Relaxed structures from a DFT study of CHOH adsorbed on Rh(111) precovered with 6.0 Cl per nm²

They can include metastable forms and reference structures, such as a clean host or a free molecule. Learned potentials proposed many of the starting structures, and made any amorphous part.

A slab (CCl6H2ORh64), relaxed in rev-vdW-DF2 with the first 32 atoms held:
74
Lattice="10.7803 0 0 -5.3901 9.336 0 0 0 22.5" pbc="T T F"
Rh 0 1.556 6
Rh 2.695 1.556 6
Rh 5.39 1.556 6
Rh 8.085 1.556 6
Rh -1.347 3.89 6
Rh 1.347 3.89 6
Rh 4.043 3.89 6
Rh 6.738 3.89 6
Rh -2.695 6.224 6
Rh 0 6.224 6
Rh 2.695 6.224 6
Rh 5.39 6.224 6
Rh -4.043 8.558 6
Rh -1.348 8.558 6
Rh 1.348 8.558 6
Rh 4.043 8.558 6
Rh 1.347 0.778 8.2
Rh 4.043 0.778 8.2
Rh 6.738 0.778 8.2
Rh 9.433 0.778 8.2
Rh 0 3.112 8.2
Rh 2.695 3.112 8.2
Rh 5.39 3.112 8.2
Rh 8.085 3.112 8.2
Rh -1.347 5.446 8.2
Rh 1.347 5.446 8.2
Rh 4.043 5.446 8.2
Rh 6.738 5.446 8.2
Rh -2.695 7.78 8.2
Rh 0 7.78 8.2
Rh 2.695 7.78 8.2
Rh 5.39 7.78 8.2
Rh 5.384 0.003 10.419
Rh 8.076 0.013 10.369
Rh -1.345 2.328 10.367
Rh 1.344 2.347 10.37
Rh 4.028 2.328 10.377
Rh 6.723 2.337 10.359
Rh -0.015 4.666 10.369
Rh 2.712 4.669 10.37
Rh 5.399 4.674 10.399
Rh 8.069 4.686 10.373
Rh -1.339 6.999 10.37
Rh 1.351 7.01 10.366
Rh 4.036 6.993 10.399
Rh 6.724 7.011 10.396
Rh -2.697 9.326 10.367
Rh 5.381 9.318 10.368
Rh -0.018 1.57 12.522
Rh 2.688 1.558 12.532
Rh 8.08 1.558 12.515
Rh -1.341 3.897 12.529
Rh 1.337 3.877 12.527
Rh 6.744 3.92 12.52
Rh -0.004 6.222 12.524
Rh 2.713 6.208 12.523
Rh -4.084 8.546 12.526
Rh 5.353 1.546 12.57
Rh 4.045 3.877 12.56
Rh -2.691 6.239 12.557
Rh -1.322 8.534 12.564
Rh 1.346 8.592 12.567
Rh 4.019 8.571 12.557
Rh 5.388 6.225 12.768
Cl 1.236 0.826 14.421
Cl 1.362 5.36 14.422
Cl 8.167 3.265 14.479
Cl 4.618 2.665 14.56
C 5.299 6.258 14.649
Cl -1.953 7.346 14.563
Cl 2.699 8.744 14.558
H 6.704 5.047 15.102
H 4.55 6.877 15.173
O 6.028 5.629 15.535

A slab (CCl6H2ORh64), relaxed in rev-vdW-DF2 with the first 32 atoms held:
74
Lattice="10.7803 0 0 -5.3901 9.336 0 0 0 22.5" pbc="T T F"
Rh 0 1.556 6
Rh 2.695 1.556 6
Rh 5.39 1.556 6
Rh 8.085 1.556 6
Rh -1.347 3.89 6
Rh 1.347 3.89 6
Rh 4.043 3.89 6
Rh 6.738 3.89 6
Rh -2.695 6.224 6
Rh 0 6.224 6
Rh 2.695 6.224 6
Rh 5.39 6.224 6
Rh -4.043 8.558 6
Rh -1.348 8.558 6
Rh 1.348 8.558 6
Rh 4.043 8.558 6
Rh 1.347 0.778 8.2
Rh 4.043 0.778 8.2
Rh 6.738 0.778 8.2
Rh 9.433 0.778 8.2
Rh 0 3.112 8.2
Rh 2.695 3.112 8.2
Rh 5.39 3.112 8.2
Rh 8.085 3.112 8.2
Rh -1.347 5.446 8.2
Rh 1.347 5.446 8.2
Rh 4.043 5.446 8.2
Rh 6.738 5.446 8.2
Rh -2.695 7.78 8.2
Rh 0 7.78 8.2
Rh 2.695 7.78 8.2
Rh 5.39 7.78 8.2
Rh 2.68 0.021 10.37
Rh 1.334 2.336 10.358
Rh 4.04 2.335 10.36
Rh 9.418 2.331 10.4
Rh 6.732 2.35 10.367
Rh -2.693 4.669 10.362
Rh 0.011 4.66 10.371
Rh 2.685 4.688 10.378
Rh 5.363 4.672 10.37
Rh -1.359 6.995 10.378
Rh 1.34 7.019 10.407
Rh 4.05 7.006 10.38
Rh 6.734 7.002 10.355
Rh -0.009 9.327 10.37
Rh 2.702 9.332 10.371
Rh 5.371 9.32 10.44
Rh 2.68 1.556 12.517
Rh 5.365 1.574 12.51
Rh 8.063 1.602 12.517
Rh 1.332 3.89 12.529
Rh 4.041 3.897 12.526
Rh 6.721 3.88 12.531
Rh -2.694 6.214 12.501
Rh 5.383 6.228 12.528
Rh 2.707 6.264 12.542
Rh -1.345 8.571 12.539
Rh 1.312 8.553 12.543
Rh -0.032 1.54 12.616
Rh -1.325 3.883 12.569
Rh 0.011 6.214 12.561
Rh -3.994 8.563 12.554
Rh 4.105 8.586 12.836
C 10.072 0.678 14.315
Cl 6.556 0.82 14.427
Cl 2.729 3.105 14.413
Cl 6.568 5.296 14.439
Cl -0.636 5.061 14.548
Cl 3.227 7.197 14.636
Cl -2.555 8.403 14.587
H 9.158 1.109 14.758
H 0.964 0.021 15.049
O 0.09 0.375 15.348

A slab (CCl6H2ORh64), relaxed in rev-vdW-DF2 with the first 32 atoms held:
74
Lattice="10.7803 0 0 -5.3901 9.336 0 0 0 22.5" pbc="T T F"
Rh 0 1.556 6
Rh 2.695 1.556 6
Rh 5.39 1.556 6
Rh 8.085 1.556 6
Rh -1.347 3.89 6
Rh 1.347 3.89 6
Rh 4.043 3.89 6
Rh 6.738 3.89 6
Rh -2.695 6.224 6
Rh 0 6.224 6
Rh 2.695 6.224 6
Rh 5.39 6.224 6
Rh -4.043 8.558 6
Rh -1.348 8.558 6
Rh 1.348 8.558 6
Rh 4.043 8.558 6
Rh 1.347 0.778 8.2
Rh 4.043 0.778 8.2
Rh 6.738 0.778 8.2
Rh 9.433 0.778 8.2
Rh 0 3.112 8.2
Rh 2.695 3.112 8.2
Rh 5.39 3.112 8.2
Rh 8.085 3.112 8.2
Rh -1.347 5.446 8.2
Rh 1.347 5.446 8.2
Rh 4.043 5.446 8.2
Rh 6.738 5.446 8.2
Rh -2.695 7.78 8.2
Rh 0 7.78 8.2
Rh 2.695 7.78 8.2
Rh 5.39 7.78 8.2
Rh -0.004 0.01 10.42
Rh 2.69 0.008 10.417
Rh 5.383 -0.001 10.358
Rh 1.35 2.328 10.364
Rh 4.047 2.329 10.37
Rh 9.425 2.323 10.375
Rh 6.733 2.352 10.365
Rh -2.688 4.671 10.368
Rh 0.005 4.682 10.374
Rh 2.679 4.676 10.407
Rh 5.377 4.669 10.372
Rh -4.047 7.023 10.373
Rh -1.374 7.006 10.371
Rh 1.346 7.017 10.385
Rh 4.061 6.997 10.375
Rh 2.7 9.333 10.357
Rh 5.387 1.57 12.519
Rh 8.095 1.568 12.532
Rh -1.362 3.892 12.522
Rh 1.338 3.934 12.535
Rh 6.74 3.88 12.521
Rh -2.696 6.231 12.529
Rh 5.386 6.227 12.528
Rh 1.347 8.565 12.499
Rh -0.017 1.537 12.555
Rh 2.724 1.558 12.553
Rh 4.037 3.88 12.556
Rh -0.014 6.232 12.56
Rh 2.71 6.22 12.564
Rh -1.359 8.541 12.556
Rh 4.056 8.54 12.562
Rh -4.043 8.592 12.771
Cl 6.763 0.943 14.419
Cl -0.112 3.138 14.42
Cl 6.71 5.327 14.428
Cl 3.374 2.763 14.565
Cl -0.679 7.35 14.559
Cl 3.284 7.365 14.611
C -3.921 8.758 14.646
H -3.048 9.252 15.107
H 5.232 7.923 15.223
O -4.729 8.361 15.591

A slab (CCl6H2ORh64), relaxed in rev-vdW-DF2 with the first 32 atoms held:
74
Lattice="10.7803 0 0 -5.3901 9.336 0 0 0 22.5" pbc="T T F"
Rh 0 1.556 6
Rh 2.695 1.556 6
Rh 5.39 1.556 6
Rh 8.085 1.556 6
Rh -1.347 3.89 6
Rh 1.347 3.89 6
Rh 4.043 3.89 6
Rh 6.738 3.89 6
Rh -2.695 6.224 6
Rh 0 6.224 6
Rh 2.695 6.224 6
Rh 5.39 6.224 6
Rh -4.043 8.558 6
Rh -1.348 8.558 6
Rh 1.348 8.558 6
Rh 4.043 8.558 6
Rh 1.347 0.778 8.2
Rh 4.043 0.778 8.2
Rh 6.738 0.778 8.2
Rh 9.433 0.778 8.2
Rh 0 3.112 8.2
Rh 2.695 3.112 8.2
Rh 5.39 3.112 8.2
Rh 8.085 3.112 8.2
Rh -1.347 5.446 8.2
Rh 1.347 5.446 8.2
Rh 4.043 5.446 8.2
Rh 6.738 5.446 8.2
Rh -2.695 7.78 8.2
Rh 0 7.78 8.2
Rh 2.695 7.78 8.2
Rh 5.39 7.78 8.2
Rh 5.391 0.013 10.367
Rh -1.339 2.325 10.364
Rh 4.025 2.334 10.365
Rh 6.737 2.34 10.357
Rh 1.346 2.351 10.364
Rh -0.014 4.671 10.371
Rh 2.709 4.668 10.372
Rh 5.392 4.679 10.364
Rh 8.065 4.664 10.382
Rh -4.048 7.016 10.38
Rh -1.344 6.989 10.399
Rh 1.347 7.009 10.367
Rh 4.034 6.972 10.424
Rh -2.686 9.322 10.366
Rh 2.685 9.332 10.409
Rh 5.377 9.326 10.365
Rh 0.004 1.564 12.517
Rh 2.696 1.566 12.525
Rh 5.375 1.557 12.515
Rh 1.341 3.875 12.52
Rh 4.024 3.878 12.518
Rh 6.727 3.901 12.52
Rh -2.691 6.237 12.544
Rh -0.031 6.199 12.519
Rh -4.028 8.563 12.513
Rh 4.013 8.606 12.541
Rh 8.11 1.558 12.557
Rh -1.355 3.874 12.552
Rh -1.325 8.561 12.551
Rh 1.337 8.604 12.568
Rh 2.728 6.244 12.721
Rh 5.382 6.274 12.802
C 4.006 6.597 14.221
Cl 1.39 0.803 14.418
Cl 5.215 3.06 14.437
Cl 1.16 5.271 14.469
Cl 8.759 2.736 14.557
Cl 7.014 6.202 14.629
Cl -0.003 8.582 14.571
O 4.046 7.938 14.703
H 3.95 5.886 15.064
H 3.239 8.134 15.23

A slab (CCl6H2ORh64), relaxed in rev-vdW-DF2 with the first 32 atoms held:
74
Lattice="10.7803 0 0 -5.3901 9.336 0 0 0 22.5" pbc="T T F"
Rh 0 1.556 6
Rh 2.695 1.556 6
Rh 5.39 1.556 6
Rh 8.085 1.556 6
Rh -1.347 3.89 6
Rh 1.347 3.89 6
Rh 4.043 3.89 6
Rh 6.738 3.89 6
Rh -2.695 6.224 6
Rh 0 6.224 6
Rh 2.695 6.224 6
Rh 5.39 6.224 6
Rh -4.043 8.558 6
Rh -1.348 8.558 6
Rh 1.348 8.558 6
Rh 4.043 8.558 6
Rh 1.347 0.778 8.2
Rh 4.043 0.778 8.2
Rh 6.738 0.778 8.2
Rh 9.433 0.778 8.2
Rh 0 3.112 8.2
Rh 2.695 3.112 8.2
Rh 5.39 3.112 8.2
Rh 8.085 3.112 8.2
Rh -1.347 5.446 8.2
Rh 1.347 5.446 8.2
Rh 4.043 5.446 8.2
Rh 6.738 5.446 8.2
Rh -2.695 7.78 8.2
Rh 0 7.78 8.2
Rh 2.695 7.78 8.2
Rh 5.39 7.78 8.2
Rh 2.694 0.002 10.361
Rh 5.388 0.017 10.366
Rh 10.763 -0.001 10.362
Rh -1.335 2.323 10.373
Rh 4.021 2.336 10.372
Rh 6.741 2.34 10.384
Rh 1.341 2.352 10.38
Rh -0.004 4.683 10.407
Rh 2.704 4.671 10.389
Rh 5.386 4.665 10.356
Rh 8.083 4.664 10.358
Rh -4.056 7.024 10.364
Rh -1.353 6.993 10.371
Rh 1.356 6.999 10.373
Rh 4.02 6.987 10.425
Rh 2.674 9.331 10.403
Rh -0.014 1.548 12.532
Rh 2.694 1.559 12.52
Rh 1.358 3.922 12.546
Rh 4.049 3.872 12.549
Rh 6.748 3.884 12.503
Rh -2.683 6.237 12.528
Rh -0.034 6.215 12.541
Rh 5.418 6.221 12.515
Rh -4.05 8.551 12.525
Rh -1.373 8.57 12.509
Rh 1.327 8.601 12.533
Rh 8.103 1.545 12.573
Rh 5.378 1.559 12.554
Rh -1.33 3.869 12.562
Rh 4.034 8.529 12.611
Rh 2.741 6.253 12.823
C 3.594 7.56 14.313
Cl 1.357 0.735 14.417
Cl 6.792 5.661 14.444
Cl -0.169 7.84 14.423
Cl 4.811 2.691 14.55
Cl 8.781 2.703 14.555
Cl 1.837 4.908 14.629
H 4.372 6.974 14.826
H 2.205 8.764 14.892
O 2.88 8.162 15.284

A slab (Cl6Rh64), relaxed in rev-vdW-DF2 with the first 32 atoms held:
70
Lattice="10.7803 0 0 -5.3901 9.336 0 0 0 22.5" pbc="T T F"
Rh 0 1.556 6
Rh 2.695 1.556 6
Rh 5.39 1.556 6
Rh 8.085 1.556 6
Rh -1.347 3.89 6
Rh 1.347 3.89 6
Rh 4.043 3.89 6
Rh 6.738 3.89 6
Rh -2.695 6.224 6
Rh 0 6.224 6
Rh 2.695 6.224 6
Rh 5.39 6.224 6
Rh -4.043 8.558 6
Rh -1.348 8.558 6
Rh 1.348 8.558 6
Rh 4.043 8.558 6
Rh 1.347 0.778 8.2
Rh 4.043 0.778 8.2
Rh 6.738 0.778 8.2
Rh 9.433 0.778 8.2
Rh 0 3.112 8.2
Rh 2.695 3.112 8.2
Rh 5.39 3.112 8.2
Rh 8.085 3.112 8.2
Rh -1.347 5.446 8.2
Rh 1.347 5.446 8.2
Rh 4.043 5.446 8.2
Rh 6.738 5.446 8.2
Rh -2.695 7.78 8.2
Rh 0 7.78 8.2
Rh 2.695 7.78 8.2
Rh 5.39 7.78 8.2
Rh 5.388 0.003 10.426
Rh 8.075 0.017 10.377
Rh -1.343 2.328 10.368
Rh 1.345 2.345 10.37
Rh 4.028 2.321 10.377
Rh 6.728 2.331 10.362
Rh -0.012 4.666 10.37
Rh 2.706 4.667 10.372
Rh 5.4 4.66 10.383
Rh 8.076 4.681 10.375
Rh -4.043 7.02 10.381
Rh -1.334 6.999 10.373
Rh 1.344 7.012 10.366
Rh 4.025 6.998 10.382
Rh -2.689 9.333 10.366
Rh 5.381 9.325 10.371
Rh -0.014 1.566 12.525
Rh 2.69 1.559 12.533
Rh 8.083 1.56 12.528
Rh -1.339 3.897 12.527
Rh 1.34 3.877 12.526
Rh 6.732 3.939 12.532
Rh -0.002 6.22 12.53
Rh 2.733 6.203 12.532
Rh 5.384 6.227 12.519
Rh -4.087 8.537 12.536
Rh 5.35 1.547 12.578
Rh 4.054 3.885 12.564
Rh -2.703 6.244 12.562
Rh -1.319 8.53 12.57
Rh 1.351 8.596 12.575
Rh 4.028 8.55 12.567
Cl 1.236 0.81 14.413
Cl 8.143 3.184 14.41
Cl 1.355 5.351 14.411
Cl 4.607 2.696 14.557
Cl -1.981 7.338 14.558
Cl 2.718 8.64 14.556
